Relaxed structures from a DFT study of these cases:
- atomic O on the Rh(111) surface; 1.8 O atoms/nm²
- subsurface interstitial O under the Rh(111) surface; 1.8 O atoms/nm²
- inward diffusion of O at the Rh(111) surface; 1.8 O atoms/nm²
- outward diffusion of O at the Rh(111) surface; 1.8 O atoms/nm²
- the transition state for diffusion of O into the Rh(111) surface; 1.8 O atoms/nm²

They can include metastable forms, forms that only their symmetry keeps from distorting, and reference structures, such as a clean host or a free molecule. Many lattices were held, and may come from another functional. Learned potentials proposed many of the starting structures, and made any amorphous part.

A slab (1 O and 54 Rh atoms), relaxed in rev-vdW-DF2 with the first 18 atoms held:
55
Lattice="8.0755 0 0 -4.0377 6.9936 0 0 0 24.5" pbc="T T F"
Rh 1.346 0.777 5.5
Rh 4.038 0.777 5.5
Rh 6.73 0.777 5.5
Rh 0 3.108 5.5
Rh 2.692 3.108 5.5
Rh 5.384 3.108 5.5
Rh -1.346 5.439 5.5
Rh 1.346 5.439 5.5
Rh 4.038 5.439 5.5
Rh 0 0 7.698
Rh 2.692 0 7.698
Rh 5.384 0 7.698
Rh -1.346 2.331 7.698
Rh 1.346 2.331 7.698
Rh 4.038 2.331 7.698
Rh -2.692 4.662 7.698
Rh 0 4.662 7.698
Rh 2.692 4.662 7.698
Rh 0 1.554 9.874
Rh 2.692 1.554 9.874
Rh 5.384 1.553 9.876
Rh -1.344 3.884 9.878
Rh 1.346 3.886 9.874
Rh 4.036 3.884 9.878
Rh -2.692 6.218 9.878
Rh 0.001 6.217 9.876
Rh 2.691 6.217 9.876
Rh 1.346 0.774 12.085
Rh 4.037 0.777 12.087
Rh 6.73 0.777 12.087
Rh -0.003 3.11 12.085
Rh 2.695 3.11 12.085
Rh 5.384 3.106 12.084
Rh -1.344 5.441 12.084
Rh 1.346 5.439 12.087
Rh 4.036 5.441 12.084
Rh 1.346 2.331 14.238
Rh -2.692 4.662 14.247
Rh 0.003 0.009 14.277
Rh 2.689 0.009 14.277
Rh 5.384 0 14.259
Rh -1.337 2.329 14.277
Rh 4.028 2.329 14.277
Rh 0.007 4.655 14.277
Rh 2.685 4.655 14.277
Rh 5.384 1.548 16.425
Rh -1.375 3.902 16.408
Rh 4.067 3.902 16.408
Rh -2.692 6.183 16.408
Rh 0.005 6.219 16.425
Rh 2.687 6.219 16.425
Rh -0.046 1.527 16.497
Rh 2.738 1.527 16.497
Rh 1.346 3.938 16.497
O 1.346 2.331 17.667

A slab (1 O and 54 Rh atoms), relaxed in rev-vdW-DF2 with the first 18 atoms held:
55
Lattice="8.0755 0 0 -4.0377 6.9936 0 0 0 24.5" pbc="T T F"
Rh 1.346 0.777 5.5
Rh 4.038 0.777 5.5
Rh 6.73 0.777 5.5
Rh 0 3.108 5.5
Rh 2.692 3.108 5.5
Rh 5.384 3.108 5.5
Rh -1.346 5.439 5.5
Rh 1.346 5.439 5.5
Rh 4.038 5.439 5.5
Rh 0 0 7.698
Rh 2.692 0 7.698
Rh 5.384 0 7.698
Rh -1.346 2.331 7.698
Rh 1.346 2.331 7.698
Rh 4.038 2.331 7.698
Rh -2.692 4.662 7.698
Rh 0 4.662 7.698
Rh 2.692 4.662 7.698
Rh -1.346 3.848 9.844
Rh -2.724 6.235 9.844
Rh 0.032 6.235 9.844
Rh 0.001 1.555 9.889
Rh 2.692 1.555 9.897
Rh 5.383 1.555 9.889
Rh 1.347 3.885 9.897
Rh 4.037 3.885 9.897
Rh 2.692 6.216 9.889
Rh -1.346 5.439 11.811
Rh 1.344 0.779 12.123
Rh 4.039 0.779 12.123
Rh 6.729 0.777 12.135
Rh 0.001 3.106 12.123
Rh 2.692 3.108 12.125
Rh 5.383 3.106 12.123
Rh 1.348 5.44 12.123
Rh 4.035 5.44 12.123
O -1.346 5.44 13.705
Rh 5.391 0.004 14.335
Rh 8.068 0.004 14.335
Rh 1.352 2.335 14.346
Rh 4.031 2.335 14.346
Rh 6.729 2.322 14.335
Rh 2.691 4.655 14.346
Rh 2.691 0.188 14.499
Rh 0.163 4.568 14.499
Rh 5.22 4.568 14.5
Rh -0.003 1.552 16.508
Rh 5.386 1.552 16.508
Rh 2.692 6.22 16.508
Rh 2.692 1.585 16.616
Rh -1.346 3.872 16.563
Rh 1.372 3.87 16.616
Rh 4.011 3.87 16.616
Rh -2.704 6.223 16.563
Rh 0.012 6.223 16.563

A slab (1 O and 54 Rh atoms), relaxed in rev-vdW-DF2 with the first 18 atoms held:
55
Lattice="8.0755 0 0 -4.0377 6.9936 0 0 0 24.5" pbc="T T F"
Rh 1.346 0.777 5.5
Rh 4.038 0.777 5.5
Rh 6.73 0.777 5.5
Rh 0 3.108 5.5
Rh 2.692 3.108 5.5
Rh 5.384 3.108 5.5
Rh -1.346 5.439 5.5
Rh 1.346 5.439 5.5
Rh 4.038 5.439 5.5
Rh 0 0 7.698
Rh 2.692 0 7.698
Rh 5.384 0 7.698
Rh -1.346 2.331 7.698
Rh 1.346 2.331 7.698
Rh 4.038 2.331 7.698
Rh -2.692 4.662 7.698
Rh 0 4.662 7.698
Rh 2.692 4.662 7.698
Rh -0.01 1.56 9.863
Rh 2.692 1.555 9.871
Rh 5.394 1.56 9.863
Rh -1.346 3.873 9.863
Rh 1.35 3.888 9.891
Rh 4.033 3.888 9.891
Rh -2.693 6.216 9.871
Rh 0.001 6.216 9.871
Rh 2.692 6.212 9.891
Rh 1.183 0.871 12.033
Rh 4.2 0.871 12.033
Rh -1.346 5.252 12.033
Rh 6.729 0.772 12.127
Rh 0.004 3.111 12.127
Rh 2.692 3.116 12.124
Rh 5.379 3.111 12.127
Rh 1.352 5.436 12.124
Rh 4.031 5.436 12.124
O 2.692 0 12.835
Rh -1.346 2.331 14.346
Rh 1.35 2.326 14.346
Rh 4.033 2.326 14.346
Rh -2.69 4.669 14.346
Rh -0.002 4.668 14.346
Rh 2.691 4.662 14.317
Rh -4.032 6.992 14.346
Rh 1.339 6.992 14.346
Rh 2.692 0 14.767
Rh 0.007 1.55 16.5
Rh 5.376 1.55 16.5
Rh -1.346 3.894 16.5
Rh 1.36 3.894 16.513
Rh 4.023 3.894 16.513
Rh 2.692 6.2 16.513
Rh 2.692 1.649 16.652
Rh -2.774 6.169 16.652
Rh 0.082 6.169 16.652

A slab (1 O and 54 Rh atoms), relaxed in rev-vdW-DF2 with the first 18 atoms held:
55
Lattice="8.0755 0 0 -4.0377 6.9936 0 0 0 24.5" pbc="T T F"
Rh 1.346 0.777 5.5
Rh 4.038 0.777 5.5
Rh 6.73 0.777 5.5
Rh 0 3.108 5.5
Rh 2.692 3.108 5.5
Rh 5.384 3.108 5.5
Rh -1.346 5.439 5.5
Rh 1.346 5.439 5.5
Rh 4.038 5.439 5.5
Rh 0 0 7.698
Rh 2.692 0 7.698
Rh 5.384 0 7.698
Rh -1.346 2.331 7.698
Rh 1.346 2.331 7.698
Rh 4.038 2.331 7.698
Rh -2.692 4.662 7.698
Rh 0 4.662 7.698
Rh 2.692 4.662 7.698
Rh -0.001 1.548 9.871
Rh 5.385 1.548 9.871
Rh 2.692 1.554 9.878
Rh -1.346 3.885 9.855
Rh 1.351 3.889 9.871
Rh 4.033 3.889 9.871
Rh -2.698 6.219 9.871
Rh 0.006 6.219 9.871
Rh 2.692 6.217 9.875
Rh 0.1 3.051 12.024
Rh 5.284 3.051 12.025
Rh -1.346 5.554 12.025
Rh 1.342 0.775 12.115
Rh 4.042 0.775 12.115
Rh 6.73 0.758 12.111
Rh 2.692 3.113 12.114
Rh 1.363 5.449 12.111
Rh 4.021 5.449 12.111
O -1.346 3.885 13.228
Rh 0.002 0.001 14.328
Rh 2.692 0.01 14.331
Rh 5.381 0.001 14.328
Rh 1.354 2.326 14.331
Rh 4.029 2.326 14.331
Rh 2.692 4.66 14.328
Rh 6.729 2.219 14.455
Rh 0.097 4.718 14.455
Rh 5.286 4.718 14.456
Rh 0.025 1.549 16.539
Rh 5.361 1.548 16.539
Rh 2.693 1.555 16.521
Rh -1.345 3.886 16.547
Rh 1.364 3.869 16.538
Rh 4.021 3.869 16.539
Rh -2.684 6.241 16.539
Rh -0.006 6.24 16.538
Rh 2.693 6.217 16.501

A slab (1 O and 54 Rh atoms), relaxed in rev-vdW-DF2 with the first 18 atoms held:
55
Lattice="8.0755 0 0 -4.0377 6.9936 0 0 0 24.5" pbc="T T F"
Rh 1.346 0.777 5.5
Rh 4.038 0.777 5.5
Rh 6.73 0.777 5.5
Rh 0 3.108 5.5
Rh 2.692 3.108 5.5
Rh 5.384 3.108 5.5
Rh -1.346 5.439 5.5
Rh 1.346 5.439 5.5
Rh 4.038 5.439 5.5
Rh 0 0 7.698
Rh 2.692 0 7.698
Rh 5.384 0 7.698
Rh -1.346 2.331 7.698
Rh 1.346 2.331 7.698
Rh 4.038 2.331 7.698
Rh -2.692 4.662 7.698
Rh 0 4.662 7.698
Rh 2.692 4.662 7.698
Rh 0 1.554 9.876
Rh 2.687 1.557 9.876
Rh 5.389 1.557 9.876
Rh -1.346 3.885 9.875
Rh 1.346 3.885 9.875
Rh 4.038 3.886 9.874
Rh -2.693 6.216 9.874
Rh 0 6.211 9.876
Rh 2.693 6.216 9.874
Rh 4.038 0.777 12.045
Rh 1.35 0.776 12.091
Rh 6.725 0.776 12.091
Rh 0 3.108 12.085
Rh 2.695 3.105 12.091
Rh 5.38 3.105 12.091
Rh -1.345 5.444 12.091
Rh 1.345 5.444 12.091
Rh 4.038 5.44 12.086
Rh 1.349 2.329 14.266
Rh 4.038 2.338 14.279
Rh 6.727 2.329 14.265
Rh 0 4.665 14.266
Rh 2.695 4.664 14.261
Rh 5.38 4.664 14.261
Rh -1.352 6.99 14.279
Rh 1.352 6.99 14.279
Rh 4.038 6.989 14.261
Rh 0 1.591 16.418
Rh 2.689 1.556 16.41
Rh 5.387 1.556 16.41
Rh -1.313 3.867 16.419
Rh 1.313 3.867 16.419
Rh 0 6.213 16.41
Rh 4.038 3.845 16.511
Rh -2.657 6.236 16.51
Rh 2.657 6.236 16.51
O 4.038 5.439 17.711

A slab (1 O and 54 Rh atoms), relaxed in rev-vdW-DF2 with the first 18 atoms held:
55
Lattice="8.0755 0 0 -4.0377 6.9936 0 0 0 24.5" pbc="T T F"
Rh 1.346 0.777 5.5
Rh 4.038 0.777 5.5
Rh 6.73 0.777 5.5
Rh 0 3.108 5.5
Rh 2.692 3.108 5.5
Rh 5.384 3.108 5.5
Rh -1.346 5.439 5.5
Rh 1.346 5.439 5.5
Rh 4.038 5.439 5.5
Rh 0 0 7.698
Rh 2.692 0 7.698
Rh 5.384 0 7.698
Rh -1.346 2.331 7.698
Rh 1.346 2.331 7.698
Rh 4.038 2.331 7.698
Rh -2.692 4.662 7.698
Rh 0 4.662 7.698
Rh 2.692 4.662 7.698
Rh 0 1.554 9.844
Rh 2.689 1.555 9.878
Rh 5.386 1.555 9.878
Rh -1.345 3.883 9.878
Rh 1.345 3.883 9.878
Rh 4.038 3.885 9.877
Rh -2.694 6.218 9.878
Rh 0 6.217 9.881
Rh 2.694 6.218 9.878
Rh 1.34 0.78 12.071
Rh 4.038 0.779 12.081
Rh 6.735 0.78 12.071
Rh 0 3.102 12.072
Rh 2.697 3.111 12.098
Rh 5.379 3.111 12.097
Rh -1.348 5.438 12.081
Rh 1.348 5.438 12.081
Rh 4.038 5.433 12.098
Rh 0 0.005 14.269
Rh 2.578 0.065 14.252
Rh 5.498 0.066 14.252
Rh -1.34 2.327 14.269
Rh 1.341 2.327 14.269
Rh 4.038 2.334 14.306
Rh 0 4.531 14.253
Rh 2.695 4.66 14.305
Rh 5.381 4.66 14.305
O 0 6.216 15.258
Rh 0 1.554 16.429
Rh 2.689 1.578 16.492
Rh 5.387 1.578 16.492
Rh -1.365 3.871 16.49
Rh 1.366 3.871 16.49
Rh 4.038 3.885 16.456
Rh -2.713 6.207 16.49
Rh 2.714 6.207 16.49
Rh 0 6.217 17.139

A slab (1 O and 54 Rh atoms), relaxed in rev-vdW-DF2 with the first 18 atoms held:
55
Lattice="8.0755 0 0 -4.0377 6.9936 0 0 0 24.5" pbc="T T F"
Rh 1.346 0.777 5.5
Rh 4.038 0.777 5.5
Rh 6.73 0.777 5.5
Rh 0 3.108 5.5
Rh 2.692 3.108 5.5
Rh 5.384 3.108 5.5
Rh -1.346 5.439 5.5
Rh 1.346 5.439 5.5
Rh 4.038 5.439 5.5
Rh 0 0 7.698
Rh 2.692 0 7.698
Rh 5.384 0 7.698
Rh -1.346 2.331 7.698
Rh 1.346 2.331 7.698
Rh 4.038 2.331 7.698
Rh -2.692 4.662 7.698
Rh 0 4.662 7.698
Rh 2.692 4.662 7.698
Rh 0.008 1.558 9.891
Rh 2.691 1.554 9.876
Rh 5.391 1.558 9.866
Rh -1.338 3.89 9.879
Rh 1.351 3.891 9.879
Rh 4.038 3.888 9.871
Rh -2.698 6.213 9.858
Rh 0 6.217 9.871
Rh 2.695 6.22 9.875
Rh -1.303 5.421 12.044
Rh 1.332 0.806 12.068
Rh 4.073 0.809 12.077
Rh 6.718 0.794 12.094
Rh 0.012 3.125 12.101
Rh 2.698 3.116 12.09
Rh 5.405 3.111 12.067
Rh 4.001 5.423 12.068
Rh 1.351 5.457 12.108
O -2.041 6.53 13.59
Rh 4.093 2.432 14.21
Rh 5.403 0.009 14.271
Rh 8.035 0.019 14.317
Rh -1.321 2.349 14.315
Rh 1.369 2.339 14.303
Rh -2.678 4.662 14.318
Rh 2.676 4.666 14.296
Rh 0.014 4.69 14.36
Rh 2.958 0.392 15.055
Rh 0.016 1.517 16.491
Rh 5.335 1.505 16.459
Rh 1.399 3.839 16.496
Rh 4.022 3.816 16.462
Rh -1.357 3.864 16.481
Rh 2.677 6.199 16.458
Rh -2.731 6.158 16.599
Rh 0.088 6.026 16.81
Rh 2.635 1.677 17.141
